Relaxed point defects in MgTeAs4Y4 (I4/mmm)

Each is one defect in a periodic cell, named by the atoms that it adds and removes. Nearby atoms may have rearranged, and its site needn't be the most stable one. Unless it was free, the lattice is the bulk crystal's, which may come from another functional.

One interstitial H atom (As8HMg2Te2Y8), relaxed in r2SCAN with the lattice free:
21
Lattice="-4.1094 4.1256 -0.0202 -10.2011 10.3141 14.8174 14.3114 -6.1878 -14.7971" pbc="T T T"
H 9.142 -2.058 -10.824
As 6.129 -2.059 -5.941
Y 4.076 0.005 -5.907
Y 8.183 0.006 -5.916
As 6.13 2.069 -5.924
Y 2.005 2.066 -3.106
Y 6.112 2.072 -3.075
As 4.056 4.132 -3.013
As 4.063 0.005 -2.934
Mg 4.004 4.132 -0.372
Mg -0.04 4.131 -0.1
Te -2.125 6.166 0.034
Te 1.984 6.221 0.056
As -3.997 4.13 2.832
As -4.089 8.256 2.983
Y -6.114 6.165 3.141
Y -2.004 6.219 3.166
As -6.112 6.199 5.984
Y -8.161 8.256 6.012
Y -4.056 8.255 5.955
As -6.111 10.314 5.995
